Relaxed structures from a DFT study of an O vacancy near the interface of GeO2 on Ge(001)

They can include metastable forms and reference structures, such as a clean host or a free molecule. Learned potentials proposed many of the starting structures, and made any amorphous part.

A periodic cell (Ge124H6O62, charge -2), relaxed in r2SCAN:
192
Lattice="11.3532 0 0 0 11.3532 0 0.4811 -0.3806 28.5721" pbc="T T T"
H 4.255 9.434 0.026
O 5.011 4.922 0.067
O 5.763 0.664 0.558
O 3.224 2.919 0.68
O 8.568 8.222 0.772
H 11.111 5.492 0.979
Ge 2.073 1.638 1.201
Ge 7.206 1.417 1.315
Ge 2.026 7.485 1.28
Ge 9.687 9.506 1.329
Ge 4.295 4.101 1.467
Ge 10.187 4.4 1.522
Ge 3.848 9.225 1.476
Ge 7.459 7.122 1.679
Ge 0.208 2.694 2.584
Ge 0.177 8.449 2.621
Ge 2.93 5.663 2.72
Ge 3.035 11.239 2.672
Ge 8.556 11.214 2.668
Ge 5.907 2.848 2.812
Ge 5.727 8.379 2.819
Ge 8.751 5.61 3.037
Ge 10.084 1.294 4.032
Ge 4.485 1.294 4.137
Ge 1.54 4.164 4.107
Ge 1.511 9.932 4.11
Ge 4.389 6.941 4.245
Ge 7.16 9.871 4.179
Ge 7.256 4.198 4.318
Ge 10.226 7.085 4.254
Ge 3.003 2.737 5.501
Ge 2.939 8.447 5.536
Ge 11.445 -0.073 5.557
Ge 8.708 2.698 5.567
Ge 0.204 5.57 5.63
Ge 8.661 8.471 5.558
Ge 5.83 -0.076 5.65
Ge 5.794 5.574 5.693
Ge 1.552 1.347 6.949
Ge 7.288 1.325 7.041
Ge 4.379 4.117 7.041
Ge 10.094 4.152 7.004
Ge 1.61 7.011 7.033
Ge 7.256 7.041 7.005
Ge 4.375 9.836 6.999
Ge 10.057 9.867 7.024
Ge 2.944 -0.092 8.38
Ge 0.158 2.74 8.421
Ge 5.822 2.712 8.431
Ge 8.652 5.58 8.392
Ge 5.811 8.426 8.426
Ge 11.479 8.399 8.4
Ge 8.658 -0.099 8.476
Ge 2.986 5.563 8.453
Ge 4.37 1.301 9.827
Ge 7.237 4.173 9.821
Ge 10.063 6.982 9.837
Ge 1.555 9.824 9.812
Ge 10.106 1.322 9.87
Ge 1.561 4.149 9.876
Ge 4.423 6.984 9.865
Ge 7.22 9.835 9.883
Ge 8.669 2.78 11.232
Ge 2.986 8.428 11.243
Ge 5.738 -0.124 11.264
Ge 11.515 -0.14 11.262
Ge 2.98 2.704 11.281
Ge 5.817 5.538 11.28
Ge 11.467 5.56 11.261
Ge 8.632 8.376 11.272
Ge 7.164 1.385 12.564
Ge 1.557 6.999 12.631
Ge 1.606 1.241 12.709
Ge 4.386 4.14 12.725
Ge 10.078 4.153 12.728
Ge 7.215 6.961 12.711
Ge 10.093 9.794 12.67
Ge 4.355 9.823 12.761
Ge 8.575 -0.06 13.875
Ge 5.804 2.702 14.14
Ge 11.534 2.661 14.059
Ge 2.93 5.585 14.079
Ge 8.638 5.577 14.143
Ge 5.742 8.338 14.125
Ge 11.546 8.368 14.121
Ge 2.942 -0.159 14.259
Ge 10.03 1.219 15.349
Ge 7.263 9.836 15.306
Ge 1.584 4.098 15.482
Ge 10.139 6.941 15.548
Ge 4.472 1.229 15.637
Ge 7.224 4.147 15.563
Ge 4.237 7.007 15.621
Ge 1.534 9.73 15.747
Ge 9.129 8.927 16.561
Ge 10.861 10.741 16.706
Ge 8.915 2.85 16.762
Ge 3.296 3.006 16.904
Ge 11.304 5.241 16.87
Ge 5.6 5.44 16.883
Ge 5.964 11.089 16.897
O 10.062 4.06 17.328
Ge 2.88 8.31 17.305
O 4.47 4.208 17.517
H 6.852 0.585 17.806
H 0.543 5.633 18.205
O 6.321 6.41 18.209
O 8.387 8.799 18.189
O 10.786 0.154 18.333
O 8.464 2.139 18.335
O 2.512 2.453 18.41
Ge 4.632 9.684 18.387
O 2.099 7.348 18.682
O 3.913 11.058 19.274
O 10.652 7.458 19.417
O 6.792 3.926 19.579
O 1.086 9.703 19.646
Ge 9.18 8.398 19.686
O 5.464 8.729 19.66
Ge 8.3 3.035 19.81
Ge 6.329 7.215 19.765
Ge 0.943 7.97 19.839
Ge 11.079 10.783 19.882
Ge 2.654 2.975 20.063
O 9.684 4.031 20.181
O 3.888 4.189 20.281
O 1.183 3.786 20.518
O 7.931 7.481 20.473
O 9.709 9.861 20.51
Ge 5.547 4.398 20.736
Ge 4.021 0.237 20.918
O 11.582 0.708 20.931
O 5.67 6.122 20.988
O 2.981 1.623 21.123
O 8.108 1.923 21.14
O 5.68 0.667 21.29
Ge 10.999 3.91 21.324
O 1.248 7.635 21.531
O 3.548 10.27 21.948
Ge 6.642 1.881 22.091
O 5.885 3.466 22.183
O 10.937 5.423 22.155
Ge 11.313 1.089 22.614
O 10.711 2.723 22.562
O 5.723 8.416 22.599
Ge 0.459 6.754 22.823
O 10.138 -0.02 23.222
Ge 4.497 9.541 23.211
O 1.372 0.988 23.632
O 10.483 7.599 23.639
O 7.149 1.487 23.696
O 7.747 6.451 23.772
Ge 6.164 7.22 23.829
O 1.757 6.303 23.914
O 4.718 6.199 24.043
O 5.192 10.861 24.114
O 3.61 2.531 24.231
O 3.292 8.7 24.163
H 3.909 3.415 24.471
Ge 3.225 7.007 24.597
Ge 6.733 0.091 24.652
Ge 9.288 6.78 24.652
O 8.103 10.338 24.681
Ge 2.012 2.124 24.803
O 0.985 3.545 24.834
Ge 9.697 -0.257 24.905
O 10.074 5.294 25.136
O 6.12 8.329 25.198
O 10.874 9.96 25.519
H 9.636 1.014 25.726
Ge 11.27 4.322 25.977
O 8.832 7.767 26.04
O 6.622 0.71 26.28
O 3.094 6.792 26.321
O 2.026 1.346 26.358
Ge 7.177 8.101 26.564
O 10.394 3.035 26.79
O 11.747 7.708 26.932
Ge 11.548 9.438 27.027
O 0.938 5.096 27.173
O 6.489 6.657 27.244
O 4.287 10.935 27.178
O 1.818 10.01 27.314
Ge 5.991 -0.337 27.528
Ge 2.656 0.194 27.537
Ge 1.732 6.661 27.455
O 8.112 4.369 27.615
O 6.958 9.522 27.551
Ge 9.36 3.271 28.21
Ge 6.986 5.458 28.432
O 10.555 9.953 28.372
O 8.632 1.686 28.524

A periodic cell (Ge124H6O62, charge -1, net moment 1 μB), relaxed in r2SCAN:
192
Lattice="11.3532 0 0 0 11.3532 0 0.4811 -0.3806 28.5721" pbc="T T T"
H 4.195 9.4 0.018
O 4.905 4.865 0.066
O 5.707 0.618 0.544
O 3.113 2.839 0.764
O 8.474 8.146 0.788
H 11.074 5.421 0.998
Ge 1.97 1.533 1.224
Ge 7.151 1.358 1.304
Ge 1.975 7.43 1.265
Ge 9.605 9.426 1.326
Ge 4.216 4.036 1.48
Ge 10.122 4.341 1.512
Ge 3.789 9.171 1.463
Ge 7.356 7.036 1.669
Ge 0.148 2.654 2.608
Ge 0.122 8.393 2.614
Ge 2.873 5.619 2.726
Ge 2.993 11.172 2.692
Ge 8.498 11.157 2.661
Ge 5.859 2.794 2.802
Ge 5.659 8.334 2.82
Ge 8.687 5.558 3.03
Ge 10.023 1.229 4.037
Ge 4.436 1.248 4.133
Ge 1.489 4.12 4.113
Ge 1.455 9.866 4.124
Ge 10.164 7.035 4.24
Ge 7.101 9.819 4.173
Ge 7.202 4.141 4.317
Ge 4.328 6.892 4.255
Ge 2.976 2.715 5.501
Ge 8.678 2.667 5.569
Ge 0.158 5.543 5.625
Ge 2.905 8.413 5.556
Ge 8.631 8.446 5.555
Ge 5.794 11.244 5.645
Ge 11.416 11.25 5.565
Ge 5.764 5.544 5.694
Ge 1.528 1.324 6.947
Ge 7.252 1.29 7.035
Ge 4.347 4.093 7.046
Ge 10.061 4.125 7.007
Ge 1.559 6.973 7.038
Ge 7.229 7.016 7.001
Ge 4.345 9.81 7.005
Ge 10.023 9.838 7.027
Ge 2.94 -0.089 8.384
Ge 0.154 2.736 8.42
Ge 5.824 2.715 8.434
Ge 8.643 5.582 8.393
Ge 5.808 8.422 8.427
Ge 11.471 8.405 8.417
Ge 8.651 -0.099 8.482
Ge 2.981 5.569 8.463
Ge 4.371 1.302 9.828
Ge 7.237 4.179 9.825
Ge 10.051 6.982 9.845
Ge 1.559 9.83 9.819
Ge 10.101 1.326 9.871
Ge 1.552 4.145 9.879
Ge 4.42 6.991 9.871
Ge 7.21 9.835 9.885
Ge 8.693 2.81 11.234
Ge 5.761 -0.097 11.273
Ge 11.536 -0.112 11.262
Ge 3.006 2.734 11.287
Ge 5.835 5.564 11.283
Ge 11.484 5.586 11.27
Ge 8.649 8.408 11.282
Ge 3.008 8.456 11.251
Ge 7.19 1.418 12.565
Ge 1.579 7.025 12.636
Ge 1.62 1.27 12.708
Ge 4.41 4.169 12.73
Ge 10.094 4.182 12.738
Ge 7.226 6.987 12.715
Ge 10.116 9.826 12.672
Ge 4.372 9.852 12.766
Ge 8.62 -0.009 13.872
Ge 11.578 2.716 14.07
Ge 5.849 2.752 14.142
Ge 2.969 5.63 14.087
Ge 5.787 8.396 14.142
Ge 11.582 8.415 14.119
Ge 8.682 5.637 14.156
Ge 2.997 -0.088 14.271
Ge 10.068 1.272 15.348
Ge 7.319 9.89 15.313
Ge 1.635 4.141 15.499
Ge 7.258 4.205 15.562
Ge 10.181 7 15.567
Ge 4.283 7.05 15.623
Ge 4.527 1.288 15.659
Ge 1.562 9.802 15.722
Ge 9.179 8.99 16.574
Ge 10.904 10.81 16.721
Ge 8.953 2.912 16.751
Ge 6.033 -0.204 16.91
Ge 3.359 3.069 16.925
Ge 11.36 5.298 16.885
Ge 5.654 5.501 16.904
O 10.101 4.124 17.299
Ge 2.962 8.429 17.281
O 4.517 4.281 17.543
H 6.919 0.639 17.826
H 0.578 5.641 18.242
O 6.381 6.463 18.226
O 8.416 8.885 18.192
O 10.848 0.221 18.346
O 8.487 2.188 18.312
O 2.576 2.496 18.422
Ge 4.707 9.749 18.413
O 2.112 7.429 18.568
O 3.965 -0.24 19.286
O 10.687 7.526 19.34
O 6.812 3.95 19.586
O 1.148 9.747 19.626
Ge 9.224 8.461 19.677
O 5.501 8.764 19.678
Ge 8.324 3.062 19.803
Ge 6.382 7.256 19.791
Ge 0.979 8.015 19.78
Ge 11.147 10.831 19.888
Ge 2.702 3.023 20.075
O 9.724 4.041 20.147
O 3.909 4.268 20.297
O 1.218 3.806 20.531
O 7.989 7.538 20.476
O 9.777 9.906 20.513
Ge 5.577 4.428 20.748
Ge 4.067 0.268 20.94
O 11.666 0.739 20.943
O 5.743 6.148 21.011
O 8.135 1.954 21.136
O 3.083 1.696 21.151
O 5.735 0.651 21.314
Ge 11.019 3.923 21.314
O 1.265 7.621 21.462
O 3.561 10.295 21.946
Ge 6.679 1.89 22.099
O 10.931 5.444 22.126
O 5.865 3.452 22.183
O 10.711 2.736 22.543
Ge 11.372 1.124 22.624
O 5.732 8.432 22.581
Ge 0.468 6.77 22.782
O 10.222 -0.005 23.241
Ge 4.506 9.547 23.207
O 1.481 1.069 23.568
O 10.5 7.603 23.627
O 7.175 1.497 23.707
O 7.758 6.458 23.731
Ge 6.17 7.218 23.796
O 1.774 6.3 23.853
H 3.849 3.246 24.023
O 4.72 6.2 24.001
O 5.212 10.862 24.109
O 3.299 8.698 24.152
Ge 6.757 0.085 24.645
Ge 9.29 6.778 24.627
Ge 3.23 6.998 24.572
O 3.689 2.549 24.67
O 8.135 10.342 24.651
O 0.94 3.492 24.845
Ge 9.727 -0.257 24.907
Ge 2.017 2.108 24.878
O 10.06 5.284 25.116
O 6.121 8.309 25.179
O 10.891 9.949 25.532
H 9.654 1.005 25.738
Ge 11.231 4.297 25.972
O 8.814 7.736 26.034
O 6.625 0.661 26.287
O 3.063 6.777 26.294
O 1.89 1.203 26.356
Ge 7.153 8.051 26.557
O 10.334 3.018 26.779
O 11.708 7.656 26.924
Ge 11.51 9.385 27.046
O 0.909 5.053 27.171
O 6.447 6.603 27.219
O 4.243 10.908 27.16
Ge 1.706 6.619 27.428
O 1.774 9.932 27.426
Ge 5.952 10.968 27.509
Ge 2.61 0.128 27.552
O 8.016 4.285 27.621
O 6.901 9.462 27.556
Ge 9.297 3.22 28.197
Ge 6.888 5.387 28.41
O 10.469 9.868 28.368
O 8.606 1.622 28.535

A periodic cell (Ge124H6O62, charge +2), relaxed in r2SCAN:
192
Lattice="11.3532 0 0 0 11.3532 0 0.4811 -0.3806 28.5721" pbc="T T T"
O 5.049 4.875 0.107
H 4.418 9.217 0.075
O 5.818 0.454 0.66
Ge 1.888 1.584 0.733
O 3.203 2.832 0.692
O 8.692 8.246 0.731
H 11.156 5.346 1.014
Ge 7.232 1.352 1.333
Ge 2.062 7.428 1.273
Ge 9.888 9.485 1.254
Ge 4.282 4 1.44
Ge 3.881 9.195 1.499
Ge 10.219 4.272 1.567
Ge 7.543 7.143 1.609
Ge 2.921 11.26 2.536
Ge 0.309 2.595 2.621
Ge 8.683 11.188 2.632
Ge 2.951 5.599 2.726
Ge 0.239 8.372 2.675
Ge 5.893 2.765 2.824
Ge 5.785 8.358 2.831
Ge 8.772 5.573 3.003
Ge 4.432 1.204 4.058
Ge 10.136 1.281 4.05
Ge 1.535 4.128 4.108
Ge 1.581 9.888 4.101
Ge 7.236 9.854 4.125
Ge 4.431 6.888 4.223
Ge 10.237 7.017 4.243
Ge 7.264 4.155 4.276
Ge 3.031 2.702 5.501
Ge 8.728 2.668 5.577
Ge 2.989 8.404 5.555
Ge 8.702 8.441 5.567
Ge 0.139 11.231 5.567
Ge 5.854 11.247 5.606
Ge 0.239 5.548 5.659
Ge 5.825 5.526 5.698
Ge 1.587 1.312 6.939
Ge 7.285 1.294 7.014
Ge 4.401 4.079 7.034
Ge 10.123 4.121 6.998
Ge 1.631 6.983 7.041
Ge 7.286 7.006 6.987
Ge 4.429 9.803 6.979
Ge 10.095 9.835 7.021
Ge 2.998 -0.11 8.389
Ge 0.198 2.709 8.435
Ge 8.691 5.566 8.409
Ge 0.165 8.393 8.444
Ge 5.86 8.4 8.439
Ge 5.856 2.696 8.457
Ge 3.025 5.54 8.479
Ge 8.687 11.236 8.48
Ge 4.405 1.283 9.837
Ge 7.273 4.162 9.824
Ge 1.603 9.821 9.819
Ge 10.133 1.303 9.864
Ge 1.59 4.123 9.883
Ge 4.458 6.975 9.866
Ge 10.091 6.969 9.851
Ge 7.254 9.816 9.882
Ge 0.204 -0.141 11.283
Ge 5.789 -0.129 11.291
Ge 3.025 2.699 11.318
Ge 8.712 2.773 11.251
Ge 5.862 5.54 11.301
Ge 11.508 5.552 11.291
Ge 3.029 8.422 11.269
Ge 8.678 8.381 11.311
Ge 7.22 1.373 12.574
Ge 1.598 6.996 12.641
Ge 1.63 1.238 12.723
Ge 4.439 4.139 12.736
Ge 10.111 4.146 12.741
Ge 7.244 6.962 12.729
Ge 10.144 9.794 12.693
Ge 4.392 9.822 12.769
Ge 8.634 -0.048 13.919
Ge 11.571 2.671 14.105
Ge 2.975 5.587 14.104
Ge 5.876 2.706 14.157
Ge 8.688 5.587 14.176
Ge 0.242 8.366 14.152
Ge 5.79 8.359 14.167
Ge 2.997 -0.13 14.289
Ge 7.311 9.852 15.342
Ge 10.066 1.241 15.401
Ge 1.621 4.113 15.503
Ge 4.532 1.256 15.65
Ge 7.277 4.149 15.582
Ge 10.178 6.95 15.58
Ge 4.277 7.014 15.627
Ge 1.561 9.771 15.743
Ge 9.164 8.931 16.606
Ge 8.958 2.872 16.848
Ge 10.887 10.759 16.76
Ge 6.028 -0.22 16.932
Ge 3.344 3.029 16.918
Ge 11.354 5.255 16.927
Ge 5.649 5.445 16.894
Ge 2.966 8.402 17.298
O 10.129 4.064 17.39
O 4.488 4.254 17.536
H 6.925 0.634 17.826
O 6.423 6.397 18.187
O 8.411 8.801 18.218
H 0.61 5.651 18.251
O 10.78 0.155 18.382
O 8.449 2.137 18.388
O 2.57 2.407 18.383
Ge 4.722 9.705 18.422
O 2.107 7.46 18.604
O 3.934 11.006 19.337
O 10.706 7.51 19.38
O 6.661 3.844 19.581
Ge 6.383 7.191 19.747
Ge 9.208 8.385 19.716
O 5.527 8.713 19.661
O 1.108 9.782 19.735
Ge 0.984 8.039 19.829
Ge 8.172 2.981 19.884
Ge 11.049 10.802 19.949
Ge 2.566 2.949 20.041
O 1.032 3.705 20.338
O 9.526 3.99 20.279
O 3.772 4.184 20.306
O 7.969 7.438 20.485
O 9.704 9.841 20.565
Ge 5.439 4.413 20.72
O 5.624 6.136 20.94
Ge 3.878 0.196 20.971
O 11.422 0.761 21.004
O 2.797 1.547 21.06
O 7.922 1.86 21.216
Ge 10.943 3.91 21.29
O 1.324 7.635 21.498
O 5.48 0.584 21.559
O 10.931 5.488 21.984
O 3.342 10.288 22.071
Ge 6.449 1.903 22.156
O 5.785 3.52 22.193
Ge 11.22 1.143 22.691
O 10.782 2.83 22.654
O 5.639 8.569 22.69
Ge 0.485 6.733 22.754
O 9.996 0.099 23.315
Ge 4.273 9.487 23.284
O 3.277 3.023 23.372
O 10.524 7.566 23.608
O 1.289 1.018 23.716
O 7.732 6.514 23.665
O 6.719 1.56 23.84
H 3.924 3.63 23.754
O 1.762 6.178 23.82
Ge 6.149 7.264 23.814
O 4.726 6.202 23.937
O 3.172 8.59 24.293
Ge 2.163 2.317 24.502
O 4.734 10.786 24.538
Ge 9.298 6.71 24.554
Ge 3.195 6.839 24.586
O 7.838 10.415 24.612
Ge 6.462 0.129 24.766
Ge 9.451 -0.202 24.951
O 10.063 5.183 24.978
O 1.156 3.575 25.116
O 6.108 8.289 25.245
O 10.471 9.906 25.622
O 3.168 1.503 25.738
H 9.334 1.027 25.823
Ge 11.211 4.323 26
O 8.856 7.607 26.003
Ge 3.343 -0.183 26.062
O 3.133 6.445 26.282
O 1.763 10.527 26.267
O 6.41 0.663 26.417
Ge 7.23 7.982 26.545
O 0.803 7.894 26.599
O 10.382 2.991 26.787
Ge 11.715 9.557 26.771
O 0.637 5.279 27.247
O 6.477 6.585 27.241
O 4.33 10.557 27.347
Ge 1.764 6.637 27.406
O 7.159 9.427 27.537
O 8.157 4.329 27.641
Ge 6.076 10.806 27.639
Ge 9.372 3.195 28.231
Ge 7.014 5.409 28.431
O 11.174 9.882 28.414
O 8.572 1.623 28.494

A periodic cell (Ge124H6O62, charge +2), relaxed in r2SCAN:
192
Lattice="11.3532 0 0 0 11.3532 0 0.4811 -0.3806 28.5721" pbc="T T T"
O 4.951 4.855 0.05
O 5.75 0.608 0.548
O 3.149 2.844 0.776
O 8.508 8.171 0.799
H 11.123 5.439 1.005
Ge 1.988 1.544 1.179
Ge 1.996 7.435 1.237
Ge 7.184 1.372 1.272
Ge 9.64 9.452 1.304
Ge 3.816 9.176 1.436
Ge 4.255 4.047 1.457
Ge 10.156 4.351 1.467
Ge 7.385 7.041 1.632
Ge 0.172 2.662 2.585
Ge 0.151 8.392 2.608
Ge 2.897 5.638 2.711
Ge 3.001 11.175 2.67
Ge 8.528 11.178 2.658
Ge 5.884 2.79 2.798
Ge 5.683 8.336 2.804
Ge 8.713 5.552 2.998
Ge 10.054 1.247 4.015
Ge 4.453 1.246 4.098
Ge 1.515 4.128 4.077
Ge 7.124 9.829 4.139
Ge 1.477 9.869 4.103
Ge 4.354 6.899 4.235
Ge 10.179 7.03 4.208
Ge 7.227 4.149 4.291
Ge 2.985 2.708 5.493
Ge 8.64 8.436 5.544
Ge 8.694 2.666 5.567
Ge 0.177 5.541 5.612
Ge 2.917 8.413 5.552
Ge 5.803 11.239 5.634
Ge 11.43 11.246 5.557
Ge 5.778 5.541 5.684
Ge 1.537 1.318 6.928
Ge 7.258 1.286 7.011
Ge 4.361 4.09 7.021
Ge 10.08 4.124 6.984
Ge 1.571 6.971 7.016
Ge 7.24 7.011 6.982
Ge 4.358 9.807 6.985
Ge 10.032 9.836 7
Ge 2.942 -0.1 8.385
Ge 0.156 2.721 8.421
Ge 5.82 2.701 8.436
Ge 8.649 5.569 8.393
Ge 5.809 8.408 8.426
Ge 11.468 8.393 8.417
Ge 2.98 5.549 8.461
Ge 8.65 11.237 8.479
Ge 4.367 1.29 9.818
Ge 7.236 4.166 9.809
Ge 10.051 6.973 9.832
Ge 1.556 9.82 9.803
Ge 10.097 1.311 9.854
Ge 1.551 4.129 9.866
Ge 4.418 6.979 9.853
Ge 7.21 9.821 9.871
Ge 8.675 2.783 11.243
Ge 5.751 -0.117 11.279
Ge 11.522 -0.133 11.27
Ge 2.992 2.711 11.3
Ge 5.828 5.548 11.288
Ge 11.476 5.565 11.277
Ge 2.992 8.429 11.258
Ge 8.64 8.386 11.291
Ge 7.179 1.387 12.566
Ge 1.57 7 12.632
Ge 1.607 1.243 12.705
Ge 4.403 4.148 12.72
Ge 10.082 4.16 12.725
Ge 7.215 6.972 12.713
Ge 10.112 9.796 12.668
Ge 4.36 9.832 12.753
Ge 8.603 -0.046 13.894
Ge 11.555 2.692 14.089
Ge 2.958 5.601 14.106
Ge 11.571 8.382 14.133
Ge 5.83 2.722 14.156
Ge 8.665 5.605 14.17
Ge 5.765 8.369 14.156
Ge 2.972 -0.121 14.283
Ge 7.285 9.865 15.326
Ge 10.048 1.246 15.351
Ge 1.608 4.122 15.499
Ge 7.234 4.181 15.559
Ge 4.257 7.039 15.625
Ge 10.161 6.977 15.568
Ge 4.504 1.258 15.654
Ge 1.544 9.772 15.726
Ge 9.148 8.962 16.593
Ge 10.88 10.786 16.735
Ge 8.918 2.874 16.775
Ge 6.004 -0.223 16.931
Ge 3.319 3.032 16.943
Ge 11.336 5.274 16.915
Ge 5.634 5.484 16.923
O 10.069 4.101 17.258
Ge 2.944 8.411 17.316
O 4.493 4.248 17.496
H 6.906 0.647 17.805
O 6.328 6.477 18.218
O 8.398 8.844 18.199
O 10.831 0.189 18.345
O 8.461 2.166 18.325
H 0.547 5.591 18.277
O 2.543 2.473 18.427
O 2.078 7.39 18.548
Ge 4.688 9.744 18.455
O 3.955 -0.236 19.295
O 10.671 7.491 19.322
O 6.844 3.981 19.587
O 1.13 9.711 19.586
Ge 9.213 8.422 19.69
O 5.498 8.758 19.691
Ge 8.329 3.054 19.826
Ge 6.361 7.239 19.809
Ge 0.958 7.982 19.783
Ge 11.139 10.797 19.895
Ge 2.693 3.007 20.091
O 9.764 3.992 20.118
O 3.947 4.207 20.238
O 1.233 3.84 20.519
O 7.975 7.498 20.477
O 9.769 9.87 20.51
Ge 5.589 4.412 20.755
O 11.655 0.708 20.941
Ge 4.048 0.273 20.961
O 5.7 6.14 21.011
O 8.134 1.941 21.146
O 3.013 1.663 21.155
O 5.713 0.682 21.304
Ge 11.036 3.911 21.317
O 1.257 7.603 21.458
O 3.557 10.281 21.942
Ge 6.674 1.893 22.113
O 10.915 5.433 22.123
O 5.909 3.475 22.196
Ge 11.345 1.087 22.623
O 10.754 2.725 22.553
O 5.715 8.415 22.578
Ge 0.451 6.76 22.783
O 10.161 -0.027 23.203
Ge 4.499 9.54 23.208
O 1.397 0.979 23.648
O 10.478 7.602 23.609
O 7.178 1.487 23.713
O 7.741 6.44 23.739
Ge 6.154 7.203 23.793
O 1.744 6.315 23.88
O 4.702 6.188 24.016
O 5.195 10.857 24.116
O 3.288 8.703 24.158
O 3.664 2.492 24.325
H 3.905 3.423 24.405
Ge 6.742 0.08 24.64
Ge 9.28 6.77 24.613
Ge 3.216 7.005 24.564
O 8.108 10.323 24.675
Ge 2.036 2.117 24.812
O 1.022 3.547 24.836
Ge 9.702 -0.268 24.88
O 10.078 5.29 25.114
O 6.104 8.306 25.171
O 10.872 9.939 25.51
H 9.651 0.998 25.707
Ge 11.266 4.311 25.943
O 8.815 7.723 26.031
O 6.61 0.675 26.283
O 3.065 6.786 26.297
O 1.994 1.322 26.37
Ge 7.156 8.062 26.528
O 10.384 3.013 26.748
O 11.701 7.681 26.981
Ge 11.51 9.414 27.02
O 0.904 5.07 27.186
O 6.443 6.619 27.215
O 4.258 10.892 27.221
Ge 1.704 6.631 27.406
O 1.775 9.974 27.374
Ge 2.627 0.153 27.503
Ge 5.978 10.968 27.503
O 8.059 4.299 27.591
O 6.908 9.456 27.556
Ge 9.337 3.226 28.145
Ge 6.922 5.395 28.366
O 10.5 9.912 28.37
O 8.641 1.637 28.519
H 4.709 9.01 28.567
